Fr2KAgF6 (Fm-3m)

The starting structure is a guess, made by putting other elements into another crystal's structure, with its cell estimated from like compounds, by learned potentials and a fit to DFT's volumes.

The geometry is from r2SCAN (our DFT code, 500 eV cutoff) under symmetry constraints. Values from the hybrid HSE06 (our DFT code), PBEsol (our DFT code) and the machine-learned potential PET-MAD-S 1.6 follow a separate relaxation.

Computing times, on virtual CPUs of a shared AMD EPYC server
Method | k-points | One run
r2SCAN (our DFT code) | 6×6×6 | 26 s on 1 CPU
r2SCAN (VASP) | 6×6×6 | not given
PBEsol (our DFT code) | 6×6×6 | 25 s on 1 CPU
OFR2 (VASP) | 6×6×6 | not given
r2SCAN+D3(BJ)-ATM (our DFT code) | 6×6×6 | 16 s on 1 CPU
HSE06 (our DFT code) | 6×6×6 | 42 s on 8 CPUs
PET-MAD-S 1.6 | n/a | under 1 s on 1 CPU
One run is the wall time to compute the 10-atom cell from scratch, at fixed geometry with those k-points, plus any analysis of its bands, orbitals and charges, which differs between methods.

HSE06 tends to make a metal's bands too wide and its moments too large, so a GGA is often nearer to measurement. The density of states is a broadened average over interpolated bands, and can be 20% or more from the value at the Fermi level itself. A review of the runs doubts the density of states, as the average over energy may be far from the value at the Fermi level itself, and can even change the other way.

The crystal is cubic, Fm-3m (No. 225), with a = 9.297 Å. Its sites are F 24e (0, 0, 0.275); K 4a (0, 0, 0); Ag 4b (0, 0, 1/2); Fr 8c (1/4, 1/4, 1/4).

At 0 K, r2SCAN finds it unstable, with imaginary vibration at the zone centre (down to 146i cm⁻¹).

Formation energy (eV/atom): r2SCAN gives −2.274, HSE06 gives −1.996, PBEsol gives −2.077, PET-MAD-S 1.6 gives −2.408
Volume per atom (Å³): r2SCAN gives 20.09, HSE06 gives 20.66, PBEsol gives 19.78, PET-MAD-S 1.6 gives 19.47
Density of states at E_F (states/eV per atom): r2SCAN gives 1.06, HSE06 gives 1.05, PBEsol gives 1.04
Highest phonon at Γ (cm⁻¹): r2SCAN gives 436, HSE06 gives 467, PBEsol gives 432, PET-MAD-S 1.6 gives 441

It has no band gap in r2SCAN, and the states at the Fermi level are mainly F p and Ag d. It has none in HSE06 either.